Relaxed crystal structures

Cu2FeSiS4 (Pmn21), relaxed in r2SCAN:
{"group": "Pmn2_1", "cell": {"a": 7.388, "b": 6.343, "c": 6.108}, "sites": [["Cu", "4b", 0.2483, 0.1738, 0], ["Fe", "2a", 0, 0.3441, 0.488], ["Si", "2a", 0, 0.6705, 0.9897], ["S", "2a", 0, 0.3521, 0.8716], ["S", "2a", 0, 0.6788, 0.3421], ["S", "4b", 0.2371, 0.8321, 0.8726]]}

Ag2FeGeSe4 (Pmn21), relaxed in r2SCAN:
{"group": "Pmn2_1", "cell": {"a": 7.962, "b": 7.293, "c": 6.824}, "sites": [["Ag", "4b", 0.2431, 0.1775, 0], ["Fe", "2a", 0, 0.3468, 0.4731], ["Ge", "2a", 0, 0.6626, 0.9816], ["Se", "2a", 0, 0.3674, 0.8316], ["Se", "2a", 0, 0.6487, 0.3323], ["Se", "4b", 0.2526, 0.1713, 0.3828]]}

Cu2FeGeSe4 (Pmn21), relaxed in r2SCAN:
{"group": "Pmn2_1", "cell": {"a": 7.89, "b": 6.772, "c": 6.503}, "sites": [["Cu", "4b", 0.2491, 0.172, 0], ["Fe", "2a", 0, 0.3389, 0.4912], ["Ge", "2a", 0, 0.6672, 0.9937], ["Se", "2a", 0, 0.3329, 0.8684], ["Se", "2a", 0, 0.6747, 0.3658], ["Se", "4b", 0.2483, 0.8383, 0.869]]}

Cu2FeSiSe4 (Pmn21), relaxed in r2SCAN:
{"group": "Pmn2_1", "cell": {"a": 7.812, "b": 6.703, "c": 6.45}, "sites": [["Cu", "4b", 0.2481, 0.1742, 0], ["Fe", "2a", 0, 0.3444, 0.4882], ["Si", "2a", 0, 0.6694, 0.9901], ["Se", "2a", 0, 0.3462, 0.8706], ["Se", "2a", 0, 0.6797, 0.3484], ["Se", "4b", 0.2403, 0.8344, 0.8715]]}

Ag2FeSiS4 (Pmn21), relaxed in r2SCAN:
{"group": "Pmn2_1", "cell": {"a": 7.427, "b": 6.937, "c": 6.449}, "sites": [["Ag", "4b", 0.2414, 0.171, 0], ["Fe", "2a", 0, 0.3554, 0.4771], ["Si", "2a", 0, 0.6637, 0.9821], ["S", "2a", 0, 0.3863, 0.8394], ["S", "2a", 0, 0.6492, 0.3131], ["S", "4b", 0.238, 0.8185, 0.8896]]}

Cu2FeGeS4 (Pmn21), relaxed in r2SCAN:
{"group": "Pmn2_1", "cell": {"a": 7.473, "b": 6.417, "c": 6.163}, "sites": [["Cu", "4b", 0.2492, 0.1718, 0], ["Fe", "2a", 0, 0.3386, 0.4903], ["Ge", "2a", 0, 0.6686, 0.9929], ["S", "2a", 0, 0.3385, 0.8688], ["S", "2a", 0, 0.6738, 0.3601], ["S", "4b", 0.2458, 0.8363, 0.87]]}

Ag2FeGeS4 (Pmn21), relaxed in r2SCAN:
{"group": "Pmn2_1", "cell": {"a": 7.544, "b": 6.99, "c": 6.499}, "sites": [["Ag", "4b", 0.2428, 0.1715, 0], ["Fe", "2a", 0, 0.3495, 0.4768], ["Ge", "2a", 0, 0.6616, 0.9839], ["S", "2a", 0, 0.3736, 0.8346], ["S", "2a", 0, 0.6459, 0.3284], ["S", "4b", 0.2454, 0.8225, 0.8872]]}

Ag2FeSiSe4 (Pmn21), relaxed in r2SCAN:
{"group": "Pmn2_1", "cell": {"a": 7.859, "b": 7.244, "c": 6.778}, "sites": [["Ag", "4b", 0.2419, 0.177, 0], ["Fe", "2a", 0, 0.3528, 0.4727], ["Si", "2a", 0, 0.6647, 0.9795], ["Se", "2a", 0, 0.3794, 0.8361], ["Se", "2a", 0, 0.6526, 0.3176], ["Se", "4b", 0.2405, 0.8247, 0.8852]]}

Li2FeSiS4 (Pmn21), relaxed in r2SCAN:
{"group": "Pmn2_1", "cell": {"a": 7.436, "b": 6.739, "c": 6.199}, "sites": [["Li", "4b", 0.2479, 0.169, 0], ["Fe", "2a", 0, 0.349, 0.4968], ["Si", "2a", 0, 0.6619, 0.9996], ["S", "2a", 0, 0.3671, 0.8753], ["S", "2a", 0, 0.6611, 0.3441], ["S", "4b", 0.2349, 0.8187, 0.8927]]}
